Relaxed point defects in CsGaSi2Sb4Se12 (I-42d)

Each is one defect in a periodic cell, named by the atoms that it adds and removes. Nearby atoms may have rearranged, and its site needn't be the most stable one. Unless it was free, the lattice is the bulk crystal's, which may come from another functional.

Se in place of one Ga atom (Cs4Ga3Sb16Se49Si8, charge +1), loosely relaxed in r2SCAN+rVV10:
80
Lattice="0 0 -13.1502 14.2698 0 0 0 -14.2698 0" pbc="T T T"
Se 10.091 -9.528 -13.082
Cs 7.137 -7.135 -13.149
Se 4.181 -4.744 -13.08
Se 0.001 -0.003 -13.106
Se 7.823 -12.278 -12.699
Se 6.453 -1.995 -12.697
Se 12.927 -12.337 -12.1
Se 1.343 -1.942 -12.095
Sb 11.059 -7.595 -11.567
Sb 3.213 -6.678 -11.564
Si 8.943 -10.693 -11.501
Si 5.33 -3.579 -11.5
Sb 10.941 -13.83 -11.433
Sb 3.327 -0.443 -11.437
Se 13.167 -8.918 -11.046
Se 1.107 -5.35 -11.047
Se 7.827 -9.12 -10.292
Se 6.444 -5.152 -10.29
Se 10.069 -11.883 -9.909
Ga 0.003 -7.135 -9.86
Se 4.203 -2.386 -9.91
Se 4.746 -11.32 -9.806
Se 9.528 -2.951 -9.806
Cs 7.136 -0.001 -9.839
Se 1.993 -13.608 -9.469
Se 12.279 -0.665 -9.468
Se 1.784 -8.243 -8.689
Se 12.486 -6.03 -8.693
Sb 6.674 -10.351 -8.27
Sb 7.599 -3.92 -8.27
Si 3.555 -12.461 -8.242
Sb 0.445 -10.343 -8.18
Sb 13.825 -3.93 -8.184
Si 10.717 -1.811 -8.239
Se 5.348 -8.249 -7.744
Se 8.923 -6.023 -7.743
Se 5.122 -13.588 -7.027
Se 9.151 -0.682 -7.025
Se 2.368 -11.333 -6.667
Se 11.906 -2.939 -6.667
Ga 7.137 -7.137 -6.575
Cs 0.002 0 -6.581
Se 11.327 -11.9 -6.488
Se 2.945 -2.372 -6.492
Se 13.589 -9.148 -6.127
Se 0.691 -5.13 -6.136
Se 8.252 -8.923 -5.406
Se 6.025 -5.352 -5.402
Sb 10.341 -13.822 -4.971
Sb 3.93 -0.45 -4.976
Si 12.456 -10.711 -4.915
Sb 10.352 -7.595 -4.878
Sb 3.923 -6.678 -4.879
Si 1.817 -3.565 -4.921
Se 8.239 -12.485 -4.462
Se 6.033 -1.785 -4.464
Se 13.604 -12.277 -3.695
Se 0.668 -1.999 -3.702
Se 11.319 -9.526 -3.343
Cs 0.002 -7.133 -3.312
Se 2.953 -4.746 -3.347
Ga 7.135 -0.001 -3.292
Se 2.388 -10.094 -3.224
Se 11.887 -4.179 -3.221
Se 5.15 -7.84 -2.858
Se 9.123 -6.436 -2.858
Se 5.349 -13.171 -2.101
Se 8.921 -1.102 -2.101
Sb 0.421 -10.959 -1.715
Sb 13.853 -3.307 -1.717
Sb 6.675 -11.063 -1.584
Si 3.577 -8.95 -1.642
Si 10.694 -5.324 -1.643
Sb 7.596 -3.21 -1.584
Se 1.868 -13.006 -1.101
Se 12.403 -1.259 -1.114
Se 1.997 -7.817 -0.453
Se 12.278 -6.45 -0.452
Se 4.745 -10.097 -0.063
Se 9.527 -4.176 -0.064

Se in place of one Si atom (Cs4Ga4Sb16Se49Si7, charge +2), loosely relaxed in r2SCAN+rVV10:
80
Lattice="0 0 -13.1502 14.2698 0 0 0 -14.2698 0" pbc="T T T"
Se 10.311 -9.479 -13.05
Se 4.245 -4.758 -13.089
Cs 7.194 -7.274 -13.002
Se 6.536 -2.034 -12.727
Se 1.215 -1.825 -12.09
Se 13.289 -12.532 -12.042
Sb 11.193 -13.882 -11.558
Sb 3.24 -6.666 -11.577
Se 9.024 -10.706 -11.506
Sb 11.188 -7.53 -11.459
Si 5.358 -3.565 -11.508
Sb 3.246 -0.46 -11.439
Se 13.286 -8.875 -10.972
Se 1.204 -5.307 -10.928
Se 6.527 -5.099 -10.285
Cs 7.194 -14.129 -10.012
Se 10.312 -11.935 -9.965
Se 4.249 -2.369 -9.927
Ga 0.115 -7.104 -9.762
Se 9.519 -2.868 -9.838
Se 4.653 -11.298 -9.728
Se 7.527 -8.909 -9.709
Se 1.924 -13.663 -9.431
Se 12.32 -0.664 -9.436
Se 12.528 -6.01 -8.687
Se 1.857 -8.241 -8.548
Se 5.722 -7.922 -8.351
Sb 7.597 -3.764 -8.283
Si 3.473 -12.541 -8.213
Sb 13.809 -3.871 -8.16
Si 10.714 -1.772 -8.243
Sb 0.466 -10.331 -8.142
Sb 6.377 -10.452 -7.98
Se 9.019 -5.777 -7.611
Se 5.114 -13.671 -7.091
Se 9.103 -0.644 -7.075
Se 11.858 -2.921 -6.65
Se 2.365 -11.382 -6.604
Ga 7.219 -6.95 -6.592
Cs 14.216 -14.261 -6.534
Se 11.193 -11.869 -6.501
Se 2.933 -2.376 -6.505
Se 0.68 -5.13 -6.153
Se 13.501 -9.138 -6.148
Se 5.874 -5.291 -5.538
Se 8.069 -8.847 -5.415
Sb 10.257 -13.799 -4.997
Sb 3.87 -0.449 -5.013
Si 12.368 -10.702 -4.936
Sb 10.255 -7.608 -4.875
Sb 3.861 -6.687 -4.852
Si 1.792 -3.57 -4.931
Se 8.075 -12.553 -4.454
Se 5.886 -1.839 -4.328
Se 13.5 -12.265 -3.724
Se 0.674 -2.009 -3.714
Se 11.188 -9.54 -3.372
Se 2.928 -4.763 -3.354
Se 2.364 -10.016 -3.265
Cs 14.21 -7.148 -3.334
Ga 7.221 -0.175 -3.27
Se 11.86 -4.218 -3.214
Se 5.112 -7.735 -2.778
Se 9.102 -6.492 -2.796
Se 9.021 -1.349 -2.248
Sb 6.376 -10.947 -1.879
Sb 0.465 -11.072 -1.73
Si 3.47 -8.859 -1.652
Sb 13.811 -3.267 -1.705
Si 10.713 -5.369 -1.624
Sb 7.603 -3.367 -1.582
Se 5.724 -13.477 -1.512
Se 1.855 -13.165 -1.326
Se 12.531 -1.128 -1.179
Se 1.923 -7.731 -0.439
Se 12.315 -6.484 -0.434
Se 7.533 -12.487 -0.15
Se 4.647 -10.104 -0.138
Ga 0.119 -0.032 -0.104
Se 9.523 -4.269 -0.028

Se in place of one Si atom (Cs4Ga4Sb16Se49Si7, charge +1, atomic moments summing to 0.7 μB), loosely relaxed in r2SCAN+rVV10:
80
Lattice="0 0 -13.1502 14.2698 0 0 0 -14.2698 0" pbc="T T T"
Se 4.135 -4.743 -13.074
Cs 7.038 -7.119 -13.016
Se 7.838 -12.207 -12.948
Se 6.435 -2.041 -12.76
Se 13.062 -12.506 -11.96
Se 1.069 -1.767 -12.011
Sb 11.074 -7.372 -11.565
Sb 3.17 -6.666 -11.555
Sb 11.079 -14.034 -11.454
Se 9.371 -10.704 -11.506
Si 5.282 -3.565 -11.506
Sb 3.172 -0.46 -11.461
Se 13.057 -8.9 -11.06
Se 1.064 -5.363 -11.011
Se 6.425 -5.093 -10.248
Se 7.83 -9.198 -10.061
Cs 7.038 -0.012 -9.994
Ga 14.249 -7.183 -9.863
Se 4.135 -2.384 -9.942
Se 4.751 -11.355 -9.762
Se 9.467 -2.924 -9.808
Se 10.064 -12.342 -9.706
Se 12.393 -0.941 -9.51
Se 1.96 -13.596 -9.422
Se 1.784 -8.308 -8.734
Se 12.488 -6.087 -8.642
Se 5.811 -8.084 -8.376
Si 3.54 -12.502 -8.203
Sb 6.663 -10.516 -8.177
Sb 0.436 -10.384 -8.169
Sb 13.794 -3.958 -8.16
Sb 7.544 -3.799 -8.241
Si 10.738 -1.867 -8.244
Se 9.009 -5.79 -7.624
Se 9.181 -0.62 -7.118
Se 5.119 -13.638 -7.008
Ga 7.219 -7.044 -6.665
Se 2.371 -11.337 -6.636
Se 11.852 -3.009 -6.631
Cs 14.202 -0.013 -6.579
Se 11.269 -11.878 -6.492
Se 2.962 -2.347 -6.479
Se 13.572 -9.14 -6.147
Se 0.713 -5.151 -6.136
Se 5.89 -5.371 -5.584
Se 8.153 -8.865 -5.417
Sb 10.305 -13.814 -4.997
Sb 3.847 -0.414 -4.95
Si 12.438 -10.702 -4.935
Sb 10.304 -7.593 -4.87
Sb 3.845 -6.722 -4.911
Si 1.82 -3.57 -4.931
Se 8.156 -12.539 -4.452
Se 5.896 -1.763 -4.283
Se 13.573 -12.263 -3.723
Se 0.71 -1.989 -3.728
Se 11.266 -9.532 -3.378
Se 2.96 -4.791 -3.38
Cs 14.197 -7.126 -3.285
Se 2.376 -10.063 -3.23
Se 11.851 -4.127 -3.236
Ga 7.219 -0.086 -3.199
Se 5.125 -7.765 -2.857
Se 9.18 -6.516 -2.749
Se 9.009 -1.34 -2.237
Sb 0.439 -11.019 -1.702
Sb 6.668 -10.891 -1.683
Si 3.545 -8.901 -1.661
Sb 13.792 -3.182 -1.704
Si 10.737 -5.268 -1.624
Sb 7.545 -3.333 -1.622
Se 5.806 -13.319 -1.492
Se 12.488 -1.05 -1.226
Se 1.786 -13.098 -1.148
Se 1.964 -7.802 -0.447
Se 12.39 -6.196 -0.356
Se 10.06 -9.064 -0.162
Se 4.753 -10.049 -0.101
Se 9.469 -4.209 -0.058
Ga 14.253 -14.22 -0.014

Se in place of one Sb atom (Cs4Ga4Sb15Se49Si8, charge +1), loosely relaxed in r2SCAN+rVV10:
80
Lattice="0 0 -13.1502 14.2698 0 0 0 -14.2698 0" pbc="T T T"
Se 4.159 -4.784 -13.087
Cs 7.134 -7.204 -13.049
Se 7.841 -12.294 -12.731
Se 6.414 -2.024 -12.72
Se 1.143 -1.824 -12.006
Se 13.259 -12.571 -11.826
Si 9.008 -10.717 -11.619
Sb 11.069 -7.575 -11.599
Sb 3.196 -6.703 -11.557
Si 5.275 -3.583 -11.51
Sb 3.22 -0.449 -11.463
Se 11.295 -13.629 -11.162
Se 13.143 -8.937 -11.061
Se 1.082 -5.371 -11.051
Se 6.375 -5.156 -10.273
Se 8.101 -9.225 -10.148
Se 10.208 -11.808 -9.982
Ga 14.242 -7.157 -9.879
Se 4.161 -2.375 -9.933
Cs 7.169 -0.012 -9.894
Se 4.805 -11.324 -9.828
Se 9.479 -2.973 -9.796
Se 2.006 -13.555 -9.44
Se 12.193 -0.616 -9.281
Se 1.763 -8.227 -8.695
Se 12.469 -5.997 -8.726
Sb 7.531 -3.946 -8.25
Sb 13.909 -3.948 -8.293
Si 3.597 -12.436 -8.247
Sb 0.481 -10.35 -8.16
Sb 6.678 -10.407 -8.211
Si 10.582 -1.845 -8.191
Se 5.389 -8.262 -7.837
Se 8.908 -6.021 -7.752
Se 5.155 -13.584 -7.041
Se 9.046 -0.762 -6.935
Se 2.451 -11.264 -6.667
Se 12.04 -2.797 -6.735
Ga 7.133 -7.162 -6.595
Cs 0.111 -14.173 -6.521
Se 11.303 -11.934 -6.502
Se 2.97 -2.383 -6.542
Se 0.692 -5.128 -6.196
Se 13.566 -9.156 -6.143
Se 8.225 -8.941 -5.408
Se 6.02 -5.382 -5.425
Si 1.829 -3.569 -4.973
Sb 3.93 -0.459 -5.011
Sb 10.329 -13.842 -4.95
Si 12.429 -10.721 -4.937
Sb 10.316 -7.593 -4.877
Sb 3.916 -6.703 -4.878
Se 6.02 -1.791 -4.476
Se 8.241 -12.492 -4.438
Se 0.68 -2.01 -3.763
Se 13.546 -12.277 -3.688
Se 11.293 -9.527 -3.372
Se 2.947 -4.758 -3.386
Cs 14.258 -7.11 -3.325
Se 11.829 -4.162 -3.251
Ga 7.119 -0.014 -3.283
Se 2.352 -10.09 -3.212
Se 5.131 -7.822 -2.825
Se 9.102 -6.483 -2.827
Se 5.329 -13.165 -2.122
Se 8.891 -1.13 -2.107
Sb 0.374 -10.948 -1.71
Si 10.673 -5.315 -1.658
Sb 13.773 -3.208 -1.742
Sb 6.659 -11.064 -1.615
Si 3.553 -8.957 -1.636
Sb 7.556 -3.238 -1.604
Se 12.453 -1.091 -1.199
Se 1.714 -12.996 -0.981
Se 12.282 -6.411 -0.463
Se 1.97 -7.842 -0.435
Se 4.74 -10.11 -0.073
Se 9.485 -4.194 -0.076
Se 10.118 -9.504 -0.012
Ga 14.254 -0.09 -0.018

Cs in place of one Se atom (Cs5Ga4Sb16Se47Si8, charge +1), loosely relaxed in r2SCAN+rVV10:
80
Lattice="0 0 -13.1502 14.2698 0 0 0 -14.2698 0" pbc="T T T"
Se 4.227 -4.893 -13.133
Se 10.259 -9.702 -13.044
Se 6.421 -2.077 -12.764
Ga 14.202 -0.079 -12.78
Se 7.826 -12.294 -12.716
Se 1.441 -1.913 -12.259
Sb 11.1 -7.68 -11.61
Sb 3.27 -6.782 -11.563
Si 5.347 -3.69 -11.56
Si 8.993 -10.783 -11.479
Cs 12.411 -3.471 -11.476
Sb 3.408 -0.506 -11.478
Se 13.254 -8.869 -11.008
Se 1.255 -5.339 -10.942
Sb 10.876 -14.155 -10.768
Se 13.352 -13.585 -10.626
Se 7.948 -9.115 -10.321
Se 6.479 -5.252 -10.344
Se 4.24 -2.5 -9.966
Cs 6.947 -14.229 -9.935
Se 9.215 -2.823 -9.867
Se 4.803 -11.205 -9.813
Ga 0.051 -7.078 -9.795
Se 9.956 -11.93 -9.744
Se 2.21 -13.671 -9.406
Se 12.557 -5.873 -8.658
Se 1.819 -8.159 -8.59
Si 10.442 -1.411 -8.533
Sb 6.739 -10.274 -8.271
Sb 7.452 -3.967 -8.258
Si 3.698 -12.397 -8.231
Sb 13.952 -3.771 -8.181
Sb 0.537 -10.304 -8.148
Se 5.409 -8.168 -7.763
Se 8.945 -5.946 -7.709
Se 11.87 -2.489 -7.077
Se 5.284 -13.433 -6.956
Se 8.942 -0.56 -7.036
Cs 14.202 -14.071 -6.814
Se 2.47 -11.298 -6.66
Se 2.964 -2.233 -6.562
Se 11.267 -11.799 -6.5
Ga 7.177 -7.105 -6.542
Se 13.661 -9.158 -6.09
Se 0.533 -4.88 -6.022
Se 8.293 -8.911 -5.42
Se 6.076 -5.336 -5.317
Sb 10.292 -13.765 -5.037
Sb 10.422 -7.592 -4.972
Sb 3.971 -0.326 -5.003
Si 12.474 -10.71 -4.906
Sb 3.892 -6.553 -4.883
Si 1.84 -3.348 -4.941
Se 6.028 -1.725 -4.463
Se 8.237 -12.42 -4.382
Se 0.716 -1.724 -3.786
Se 13.548 -12.314 -3.692
Se 11.359 -9.462 -3.363
Se 2.959 -4.565 -3.378
Ga 7.133 -14.229 -3.251
Cs 0.072 -7.075 -3.304
Se 11.924 -4.051 -3.269
Se 2.292 -10.191 -3.135
Se 9.199 -6.37 -2.996
Se 5.011 -7.791 -2.849
Se 5.326 -13.159 -2.063
Se 8.912 -1.107 -2.11
Sb 13.895 -3.022 -1.817
Sb 0.264 -10.953 -1.651
Si 10.741 -5.269 -1.742
Sb 7.542 -3.202 -1.704
Sb 6.66 -11.053 -1.569
Si 3.487 -8.977 -1.623
Se 12.48 -1.025 -1.038
Se 1.543 -12.929 -0.704
Se 12.279 -6.449 -0.512
Se 1.92 -7.876 -0.386
Se 9.448 -4.25 -0.166
Se 4.731 -10.06 -0.056
Cs 7.239 -7.231 -0.123

Cs in place of one Se atom (Cs5Ga4Sb16Se47Si8, charge +3), loosely relaxed in r2SCAN+rVV10:
80
Lattice="0 0 -13.1502 14.2698 0 0 0 -14.2698 0" pbc="T T T"
Se 9.33 -4.267 -13.1
Se 10.382 -9.985 -13.021
Se 4.329 -4.769 -13.025
Se 7.658 -12.461 -12.785
Cs 7.187 -7.326 -12.716
Se 6.502 -1.998 -12.5
Se 1.451 -1.77 -12.413
Si 9.078 -11.189 -11.57
Sb 11.092 -7.878 -11.563
Cs 13.536 -12.253 -11.459
Sb 3.244 -6.653 -11.535
Sb 10.409 -0.878 -11.475
Sb 3.381 -0.34 -11.494
Si 5.26 -3.547 -11.356
Se 13.414 -8.804 -11.135
Se 1.18 -5.249 -11.038
Se 10.171 -12.772 -10.278
Se 8.298 -9.594 -10.128
Se 6.156 -5.135 -9.97
Se 4.003 -2.314 -9.908
Ga 0.117 -7.012 -9.825
Se 9.317 -2.768 -9.797
Se 12.399 -1.175 -9.796
Cs 6.901 -14.264 -9.653
Se 4.715 -11.249 -9.745
Se 2.009 -13.59 -9.449
Se 1.876 -8.127 -8.618
Se 12.55 -6.039 -8.642
Si 10.787 -1.883 -8.261
Si 3.507 -12.382 -8.179
Sb 6.689 -10.438 -8.174
Sb 0.466 -10.174 -8.102
Sb 13.859 -3.934 -8.106
Se 5.58 -8.157 -7.996
Sb 7.083 -3.902 -7.844
Se 8.944 -5.633 -7.648
Se 9.335 -0.549 -7.133
Se 5.057 -13.451 -6.884
Cs 14.117 -14.267 -6.682
Ga 7.315 -7.156 -6.696
Se 11.859 -3.028 -6.653
Se 11.32 -11.757 -6.555
Se 2.287 -11.306 -6.6
Se 2.798 -2.189 -6.363
Se 13.563 -8.953 -6.114
Se 0.629 -5.019 -5.925
Se 8.336 -8.919 -5.481
Se 6.204 -5.307 -5.493
Sb 10.441 -13.72 -5.021
Si 12.46 -10.583 -4.981
Sb 10.345 -7.521 -4.774
Sb 3.922 -6.46 -4.844
Si 1.779 -3.43 -4.777
Sb 3.903 -0.313 -4.819
Se 8.261 -12.529 -4.506
Se 5.969 -1.768 -4.482
Se 13.696 -12.159 -3.85
Se 0.489 -1.925 -3.473
Se 2.484 -9.807 -3.402
Se 11.336 -9.495 -3.333
Se 3.038 -4.562 -3.265
Ga 7.19 -0.056 -3.316
Cs 14.199 -6.986 -3.198
Se 11.542 -4.086 -3.121
Se 5.24 -7.576 -2.855
Se 8.972 -6.581 -2.734
Se 5.37 -13.172 -2.215
Se 8.892 -1.215 -2.074
Sb 0.506 -10.734 -1.983
Sb 6.706 -11.072 -1.651
Si 3.638 -8.762 -1.722
Sb 13.369 -3.146 -1.564
Si 10.491 -5.393 -1.539
Sb 7.443 -3.229 -1.49
Se 12.534 -0.68 -1.157
Se 1.947 -12.703 -1.091
Ga 0.638 -0.357 -0.978
Se 2.043 -7.711 -0.484
Se 12.131 -6.512 -0.419
Se 4.727 -10.06 -0.203

Cs in place of one Se atom (Cs5Ga4Sb16Se47Si8, charge -1), loosely relaxed in r2SCAN+rVV10:
80
Lattice="0 0 -13.1502 14.2698 0 0 0 -14.2698 0" pbc="T T T"
Se 10.045 -9.447 -13.114
Cs 7.083 -7.126 -13.023
Se 4.213 -4.627 -13.006
Se 6.519 -1.912 -12.601
Se 7.57 -12.136 -12.501
Sb 11.011 -13.333 -12.345
Se 1.467 -1.752 -12.259
Se 13.469 -12.454 -12.228
Sb 3.204 -6.602 -11.576
Si 9.005 -10.664 -11.484
Sb 11.01 -7.585 -11.509
Sb 3.41 -0.3 -11.462
Si 5.371 -3.484 -11.409
Cs 12.427 -2.784 -11.38
Se 13.137 -8.907 -11.041
Se 1.104 -5.305 -10.95
Se 10.31 -11.965 -10.196
Se 7.927 -9.083 -10.187
Se 6.442 -5.076 -10.198
Ga 14.255 -7.135 -9.852
Se 4.28 -2.21 -9.872
Se 4.788 -11.351 -9.761
Cs 7.452 -14.211 -9.65
Se 2.006 -13.546 -9.488
Se 9.507 -2.87 -9.503
Se 1.75 -8.284 -8.69
Se 12.455 -6.035 -8.697
Si 3.546 -12.452 -8.202
Sb 0.395 -10.372 -8.164
Sb 6.735 -10.376 -8.242
Sb 7.589 -3.922 -8.101
Si 10.921 -1.67 -8.012
Sb 13.709 -3.961 -7.897
Se 5.334 -8.325 -7.696
Se 8.891 -6.073 -7.691
Se 5.114 -13.584 -6.992
Cs 14.069 -0.082 -6.791
Se 2.308 -11.367 -6.632
Se 9.144 -0.91 -6.645
Se 11.219 -11.925 -6.505
Ga 7.092 -7.153 -6.536
Se 3.088 -2.47 -6.53
Se 11.777 -3.209 -6.396
Se 0.858 -5.315 -6.173
Se 13.526 -9.163 -6.129
Se 5.943 -5.37 -5.418
Se 8.175 -8.911 -5.298
Si 1.94 -3.692 -4.994
Sb 3.923 -0.501 -4.971
Si 12.382 -10.749 -4.945
Sb 10.306 -13.766 -4.811
Sb 10.293 -7.6 -4.816
Sb 3.927 -6.804 -4.81
Se 8.195 -12.403 -4.356
Se 6.071 -1.744 -4.394
Se 0.721 -2.088 -3.941
Se 13.519 -12.303 -3.731
Se 2.311 -9.905 -3.276
Se 11.263 -9.569 -3.345
Cs 14.135 -7.156 -3.255
Se 2.966 -4.827 -3.322
Ga 7.133 -14.2 -3.2
Se 11.817 -4.183 -3.199
Se 5.19 -7.805 -2.766
Se 9.128 -6.475 -2.734
Se 5.321 -13.182 -2.021
Se 8.932 -1.034 -2.016
Sb 13.915 -3.255 -1.897
Si 3.501 -8.893 -1.67
Sb 0.307 -11.064 -1.64
Si 10.684 -5.293 -1.565
Sb 6.564 -11.025 -1.469
Sb 7.559 -3.115 -1.539
Se 1.943 -13.009 -1.42
Se 12.727 -1.073 -1.397
Se 1.989 -7.634 -0.491
Se 12.284 -6.315 -0.306
Ga 0.28 -14.246 -0.23
Se 4.569 -10.065 -0.038
Se 9.444 -4.178 -0.009

Cs in place of one Se atom (Cs5Ga4Sb16Se47Si8, charge -3), relaxed in r2SCAN+rVV10:
80
Lattice="0 0 -13.1502 14.2698 0 0 0 -14.2698 0" pbc="T T T"
Se 7.824 -12.138 -13.1
Se 10.197 -9.417 -13.105
Se 4.23 -4.904 -13.083
Se 9.491 -4.121 -13.128
Ga 14.152 -0.101 -12.924
Se 6.347 -2.063 -12.81
Se 12.981 -12.529 -11.867
Se 1.174 -1.76 -11.768
Si 9.13 -10.916 -11.637
Sb 11.15 -7.5 -11.626
Sb 3.259 -6.828 -11.491
Si 5.341 -3.66 -11.545
Sb 10.982 -14.087 -11.439
Sb 3.365 -0.517 -11.354
Se 13.389 -8.72 -11.231
Se 1.338 -5.282 -10.868
Se 6.591 -5.201 -10.404
Se 8.142 -9.163 -10.283
Cs 7.301 -14.13 -10.2
Se 5.023 -11.2 -9.875
Se 4.299 -2.516 -9.894
Ga 0.119 -7.065 -9.805
Se 9.505 -2.913 -9.785
Se 2.02 -13.003 -9.715
Se 12.35 -0.906 -9.421
Cs 11.428 -10.776 -9.194
Se 12.493 -5.988 -8.78
Se 1.917 -8.178 -8.688
Si 3.74 -12.353 -8.382
Sb 6.905 -10.297 -8.291
Sb 7.543 -3.901 -8.337
Sb 0.896 -10.489 -8.205
Sb 13.755 -3.857 -8.15
Si 10.713 -1.84 -8.172
Se 5.536 -8.201 -7.8
Se 9.004 -5.879 -7.686
Se 5.147 -13.881 -7.414
Se 9.092 -0.664 -7.067
Cs 0.075 -14.061 -6.698
Se 2.819 -2.477 -6.701
Se 2.799 -11.252 -6.629
Ga 7.277 -7.108 -6.566
Se 11.831 -2.993 -6.566
Se 11.036 -12.027 -6.159
Se 12.778 -8.937 -6.227
Se 0.604 -5.185 -6.156
Se 8.497 -8.911 -5.574
Se 6.13 -5.408 -5.305
Sb 3.858 -0.489 -5.301
Si 1.734 -3.571 -5.018
Sb 10.579 -7.562 -4.895
Sb 3.935 -6.645 -4.944
Sb 10.101 -14.056 -4.791
Si 12.17 -10.569 -4.804
Se 5.802 -1.931 -4.566
Se 7.976 -12.693 -4.421
Se 13.516 -12.123 -3.8
Se 0.652 -1.962 -3.839
Se 2.939 -4.724 -3.455
Cs 14.199 -7.144 -3.33
Ga 6.84 -0.209 -3.263
Se 2.194 -10.109 -3.166
Se 11.826 -4.041 -3.173
Se 11.127 -9.442 -3.137
Se 4.995 -7.823 -2.845
Se 9.031 -6.263 -2.799
Se 8.713 -1.311 -2.244
Se 5.044 -13.385 -2.114
Sb 6.337 -11.186 -1.885
Sb 13.901 -3.233 -1.73
Sb 0.294 -11.138 -1.617
Si 3.412 -8.954 -1.638
Si 10.631 -5.211 -1.63
Sb 7.52 -3.481 -1.552
Se 1.528 -13.316 -1.207
Se 12.302 -6.275 -0.476
Se 12.308 -1.465 -0.492
Se 1.901 -7.803 -0.39
Se 4.612 -10.168 -0.149
Cs 7.152 -7.381 -0.013

Cs in place of one Se atom (Cs5Ga4Sb16Se47Si8, charge +2, atomic moments summing to 0.5 μB), loosely relaxed in r2SCAN+rVV10:
80
Lattice="0 0 -13.1502 14.2698 0 0 0 -14.2698 0" pbc="T T T"
Se 4.268 -4.83 -13.062
Se 9.394 -4.22 -13.14
Se 10.198 -9.635 -13.015
Cs 7.156 -7.256 -12.942
Se 7.766 -12.304 -12.655
Se 6.428 -2.013 -12.605
Se 1.6 -1.863 -12.507
Cs 13.622 -12.207 -11.48
Si 9.014 -10.818 -11.458
Sb 11.064 -7.616 -11.54
Sb 3.243 -6.714 -11.53
Sb 3.465 -0.411 -11.512
Sb 10.416 -0.112 -11.532
Si 5.299 -3.621 -11.436
Se 13.279 -8.773 -11.086
Se 1.212 -5.28 -10.983
Se 10.172 -12.22 -10.064
Se 8.033 -9.246 -10.141
Se 6.318 -5.196 -10.149
Se 4.102 -2.384 -9.933
Se 4.735 -11.285 -9.767
Ga 0.095 -7.036 -9.802
Se 12.165 -0.976 -9.759
Se 9.344 -3.039 -9.745
Cs 6.983 -0.009 -9.745
Se 2.043 -13.669 -9.483
Se 1.854 -8.199 -8.646
Se 12.547 -6.024 -8.621
Si 10.647 -1.885 -8.283
Si 3.534 -12.443 -8.228
Sb 6.673 -10.401 -8.174
Sb 0.457 -10.246 -8.121
Sb 7.474 -3.971 -8.117
Sb 13.818 -3.892 -8.113
Se 5.385 -8.265 -7.726
Se 8.901 -6.028 -7.666
Se 9.176 -0.611 -7.097
Se 5.098 -13.505 -6.945
Se 11.832 -2.952 -6.669
Cs 14.155 -0.056 -6.732
Se 11.294 -11.813 -6.552
Se 2.307 -11.368 -6.642
Ga 7.135 -7.173 -6.497
Se 2.888 -2.235 -6.393
Se 13.568 -9.032 -6.124
Se 0.641 -4.994 -5.984
Se 6.073 -5.328 -5.359
Se 8.231 -8.977 -5.344
Sb 10.383 -13.787 -5.044
Si 12.455 -10.657 -4.981
Sb 3.961 -0.359 -4.862
Sb 10.294 -7.604 -4.803
Sb 3.934 -6.56 -4.773
Si 1.829 -3.45 -4.806
Se 6.046 -1.762 -4.467
Se 8.281 -12.506 -4.447
Se 13.713 -12.236 -3.886
Se 0.561 -1.915 -3.552
Se 2.478 -9.886 -3.37
Se 11.35 -9.551 -3.332
Ga 7.217 -0.036 -3.267
Cs 14.243 -7.005 -3.241
Se 2.984 -4.611 -3.242
Se 11.6 -4.079 -3.198
Se 9.014 -6.536 -2.77
Se 5.186 -7.671 -2.749
Se 5.417 -13.215 -2.091
Se 8.949 -1.175 -2.054
Sb 0.475 -10.813 -1.993
Sb 13.482 -3.203 -1.672
Sb 6.686 -11.077 -1.575
Si 3.606 -8.871 -1.644
Si 10.541 -5.338 -1.595
Sb 7.505 -3.209 -1.542
Se 12.602 -0.797 -1.16
Se 1.929 -12.723 -1.029
Ga 0.672 -0.421 -0.985
Se 1.985 -7.842 -0.419
Se 12.19 -6.42 -0.447
Se 4.708 -10.133 -0.104
